Relaxed structures from a DFT study of Al at the Σ11 (332)[1-10] symmetric tilt grain boundary in fcc Cu

They can include metastable forms and reference structures, such as a clean host or a free molecule. Learned potentials proposed many of the starting structures, and made any amorphous part.

A bicrystal and its third vector (AlCu247), relaxed in r2SCAN:
248
Lattice="10.1135 0 -0.0001 5.0567 11.8591 0.0017 -0.0002 0.0036 24.1551" pbc="T T T"
Cu 1.264 0.136 0.598
Cu 3.793 0.137 0.598
Cu 6.321 0.137 0.598
Cu 8.849 0.137 0.598
Cu 2.528 2.306 0.654
Cu 5.057 2.307 0.655
Cu 7.585 2.307 0.655
Cu 10.114 2.306 0.654
Cu 3.793 4.41 1.069
Cu 6.321 4.411 1.071
Cu 8.849 4.41 1.069
Cu 11.378 4.41 1.068
Cu 5.057 6.716 1.409
Cu 7.585 6.716 1.409
Cu 10.114 6.716 1.409
Cu 12.642 6.716 1.409
Cu 6.321 8.961 1.487
Cu 8.85 8.96 1.488
Cu 11.378 8.96 1.486
Cu 13.906 8.96 1.487
Cu 5.056 10.941 2.373
Cu 7.586 10.941 2.373
Cu 10.114 10.941 2.372
Cu 12.642 10.941 2.372
Cu 1.264 1.301 2.706
Cu 3.793 1.301 2.707
Cu 6.321 1.301 2.707
Cu 8.849 1.301 2.707
Cu 2.529 3.447 2.989
Cu 5.057 3.448 2.992
Cu 7.585 3.448 2.992
Cu 10.113 3.447 2.989
Cu 11.378 5.65 3.294
Cu 3.793 5.651 3.296
Cu 6.321 5.652 3.298
Cu 8.849 5.651 3.296
Cu 5.057 7.887 3.574
Cu 7.585 7.887 3.574
Cu 10.114 7.886 3.574
Cu 12.642 7.886 3.574
Cu 6.321 9.937 4.195
Cu 8.85 9.936 4.196
Cu 11.378 9.935 4.194
Cu 13.906 9.936 4.196
Cu 2.529 0.225 4.628
Cu 5.057 0.224 4.629
Cu 7.585 0.224 4.629
Cu 10.113 0.225 4.628
Cu 1.264 2.405 4.928
Cu 3.793 2.405 4.929
Cu 6.321 2.405 4.931
Cu 8.849 2.405 4.929
Cu 2.529 4.589 5.211
Cu 5.057 4.591 5.217
Cu 7.586 4.591 5.217
Cu 10.114 4.589 5.211
Cu 3.793 6.786 5.519
Cu 6.321 6.786 5.523
Cu 8.849 6.786 5.519
Cu 11.378 6.784 5.516
Cu 5.058 8.897 6.032
Cu 7.584 8.897 6.032
Cu 10.114 8.896 6.033
Cu 12.642 8.896 6.033
Cu 6.321 11.003 6.553
Cu 8.848 11.001 6.552
Cu 11.378 10.999 6.552
Cu 13.907 11.002 6.552
Cu 2.528 1.337 6.856
Cu 5.057 1.335 6.857
Cu 7.585 1.335 6.857
Cu 10.114 1.337 6.856
Cu 3.794 3.521 7.143
Cu 6.321 3.521 7.145
Cu 8.849 3.521 7.143
Cu 11.378 3.52 7.141
Cu 2.53 5.696 7.436
Cu 5.058 5.701 7.446
Cu 7.585 5.701 7.446
Cu 10.113 5.696 7.436
Cu 11.378 7.847 7.861
Cu 3.799 7.853 7.864
Cu 6.321 7.857 7.87
Cu 8.843 7.853 7.864
Cu 5.06 9.905 8.503
Cu 7.582 9.905 8.503
Cu 10.11 9.903 8.5
Cu 12.646 9.903 8.5
Cu 1.265 0.281 8.777
Cu 3.788 0.28 8.776
Cu 6.321 0.278 8.776
Cu 8.855 0.28 8.776
Cu 2.529 2.483 9.08
Cu 5.057 2.479 9.081
Cu 7.586 2.479 9.081
Cu 10.115 2.483 9.08
Cu 3.796 4.623 9.369
Cu 6.322 4.623 9.371
Cu 8.847 4.623 9.369
Cu 11.378 4.624 9.367
Cu 5.063 6.846 9.693
Cu 7.58 6.846 9.693
Cu 10.103 6.832 9.679
Cu 12.654 6.832 9.679
Cu 3.804 8.826 10.596
Cu 6.321 8.825 10.599
Cu 8.839 8.826 10.596
Al 11.378 8.786 10.639
Cu 5.06 11.079 10.672
Cu 7.583 11.079 10.672
Cu 10.109 11.082 10.67
Cu 12.647 11.082 10.67
Cu 1.265 1.529 11.003
Cu 3.792 1.529 11.004
Cu 6.322 1.526 11.002
Cu 8.852 1.529 11.004
Cu 2.528 3.636 11.422
Cu 5.059 3.629 11.425
Cu 7.585 3.629 11.425
Cu 10.116 3.636 11.422
Cu 3.799 5.801 11.477
Cu 6.322 5.802 11.479
Cu 8.844 5.801 11.477
Cu 11.378 5.819 11.474
Cu 5.061 9.568 12.74
Cu 7.581 9.568 12.74
Cu 6.321 11.743 12.681
Cu 8.845 11.743 12.681
Cu 11.378 11.745 12.682
Cu 13.911 11.743 12.681
Cu 10.106 9.57 12.754
Cu 12.65 9.571 12.754
Cu 6.321 7.46 13.147
Cu 3.796 7.455 13.155
Cu 8.846 7.455 13.155
Cu 11.378 7.457 13.171
Cu 2.527 5.154 13.486
Cu 5.057 5.153 13.488
Cu 7.586 5.153 13.488
Cu 10.115 5.154 13.486
Cu 1.265 2.908 13.561
Cu 3.793 2.908 13.563
Cu 6.321 2.907 13.568
Cu 8.85 2.907 13.563
Cu 2.528 0.934 14.461
Cu 5.055 0.93 14.46
Cu 7.587 0.93 14.46
Cu 10.115 0.934 14.461
Cu 6.321 10.573 14.791
Cu 8.847 10.573 14.793
Cu 11.378 10.572 14.795
Cu 13.909 10.573 14.793
Cu 5.058 8.423 15.073
Cu 7.585 8.423 15.073
Cu 10.112 8.424 15.083
Cu 12.644 8.424 15.083
Cu 3.792 6.216 15.379
Cu 6.321 6.218 15.377
Cu 8.85 6.216 15.379
Cu 11.378 6.214 15.383
Cu 2.529 3.981 15.653
Cu 5.057 3.983 15.655
Cu 7.585 3.983 15.655
Cu 10.113 3.981 15.653
Cu 1.264 1.936 16.285
Cu 3.793 1.935 16.284
Cu 6.321 1.934 16.282
Cu 8.849 1.935 16.284
Cu 5.057 11.646 16.714
Cu 7.585 11.646 16.714
Cu 10.113 11.644 16.715
Cu 12.642 11.644 16.715
Cu 6.321 9.464 17.012
Cu 8.849 9.465 17.014
Cu 11.378 9.464 17.017
Cu 13.907 9.465 17.014
Cu 5.057 7.277 17.297
Cu 7.586 7.277 17.297
Cu 10.114 7.277 17.299
Cu 12.642 7.277 17.299
Cu 3.793 5.083 17.603
Cu 6.321 5.084 17.602
Cu 8.85 5.083 17.603
Cu 11.378 5.081 17.604
Cu 2.529 2.975 18.12
Cu 5.057 2.976 18.119
Cu 7.585 2.976 18.119
Cu 10.113 2.975 18.12
Cu 1.264 0.869 18.637
Cu 3.793 0.868 18.636
Cu 6.321 0.868 18.636
Cu 8.849 0.868 18.636
Cu 5.057 10.532 18.94
Cu 7.585 10.532 18.94
Cu 10.113 10.532 18.942
Cu 12.642 10.532 18.942
Cu 3.792 8.346 19.226
Cu 6.321 8.346 19.225
Cu 8.85 8.346 19.226
Cu 11.378 8.345 19.227
Cu 5.057 6.166 19.526
Cu 7.585 6.166 19.526
Cu 10.114 6.166 19.526
Cu 12.642 6.165 19.526
Cu 3.793 4.017 19.956
Cu 6.321 4.017 19.956
Cu 8.849 4.017 19.956
Cu 11.378 4.016 19.956
Cu 2.529 1.968 20.582
Cu 5.057 1.969 20.582
Cu 7.585 1.969 20.582
Cu 10.113 1.968 20.582
Cu 6.321 11.592 20.858
Cu 8.849 11.592 20.859
Cu 11.378 11.592 20.859
Cu 13.906 11.592 20.859
Cu 5.056 9.388 21.163
Cu 7.586 9.388 21.163
Cu 10.114 9.387 21.164
Cu 12.642 9.387 21.164
Cu 3.792 7.241 21.448
Cu 6.321 7.241 21.449
Cu 8.849 7.241 21.448
Cu 11.378 7.241 21.449
Cu 2.528 5.021 21.78
Cu 5.056 5.021 21.78
Cu 7.585 5.021 21.78
Cu 10.114 5.021 21.779
Cu 2.528 0.795 22.746
Cu 5.057 0.796 22.747
Cu 7.585 0.796 22.747
Cu 10.113 0.795 22.746
Cu 3.793 3.042 22.67
Cu 6.321 3.042 22.669
Cu 8.849 3.042 22.67
Cu 11.377 3.041 22.669
Cu 6.321 10.348 23.083
Cu 8.849 10.348 23.084
Cu 11.378 10.349 23.084
Cu 13.906 10.348 23.084
Cu 5.056 8.245 23.501
Cu 7.585 8.245 23.502
Cu 10.113 8.245 23.501
Cu 12.642 8.245 23.501
Cu 3.792 6.074 23.557
Cu 6.321 6.074 23.556
Cu 8.85 6.074 23.557
Cu 11.378 6.074 23.556

A bicrystal and its third vector (AlCu61), relaxed in r2SCAN:
62
Lattice="2.5284 0 0 0 11.8591 0.002 0 0.0041 24.1786" pbc="T T T"
Cu 1.266 0.14 0.593
Cu 0.002 2.307 0.655
Cu 1.266 4.407 1.066
Cu 0.001 6.709 1.41
Cu 1.265 8.951 1.488
Cu 0.001 10.937 2.36
Cu 1.266 1.295 2.702
Cu 0.002 3.441 2.987
Cu 1.265 5.638 3.292
Cu 0.001 7.875 3.574
Cu 1.265 9.93 4.18
Cu 0.001 0.216 4.621
Cu 1.265 2.397 4.923
Cu 0.001 4.578 5.21
Cu 1.265 6.772 5.51
Cu 0.001 8.894 6.017
Cu 1.265 10.994 6.545
Cu 0.001 1.327 6.85
Cu 1.265 3.509 7.141
Cu 0.001 5.68 7.437
Cu 1.265 7.838 7.83
Cu 0.001 9.902 8.499
Cu 1.265 0.28 8.774
Cu 0 2.481 9.078
Cu 1.264 4.621 9.377
Cu 0 6.84 9.674
Al 1.265 8.801 10.65
Cu 0.001 11.094 10.684
Cu 1.264 1.537 11.003
Cu 0 3.64 11.432
Cu 1.264 5.816 11.489
Cu 1.265 11.776 12.708
Cu 0.001 9.582 12.787
Cu 1.266 7.446 13.211
Cu 0.001 5.151 13.505
Cu 1.265 2.9 13.57
Cu 0.001 0.941 14.5
Cu 1.265 10.588 14.823
Cu 0.001 8.436 15.114
Cu 1.265 6.212 15.408
Cu 0.001 3.977 15.671
Cu 1.265 1.937 16.322
Cu 0.001 11.649 16.751
Cu 1.265 9.471 17.046
Cu 0.001 7.28 17.322
Cu 1.265 5.082 17.624
Cu 0.001 2.98 18.149
Cu 1.265 0.872 18.671
Cu 0.001 10.535 18.973
Cu 1.265 8.348 19.252
Cu 0.001 6.169 19.547
Cu 1.265 4.021 19.982
Cu 0.001 1.975 20.611
Cu 1.265 11.594 20.888
Cu 0.001 9.387 21.189
Cu 1.265 7.242 21.472
Cu 0.001 5.026 21.802
Cu 1.265 3.051 22.698
Cu 0.001 0.804 22.77
Cu 1.264 10.351 23.107
Cu 0.001 8.245 23.524
Cu 1.265 6.076 23.579
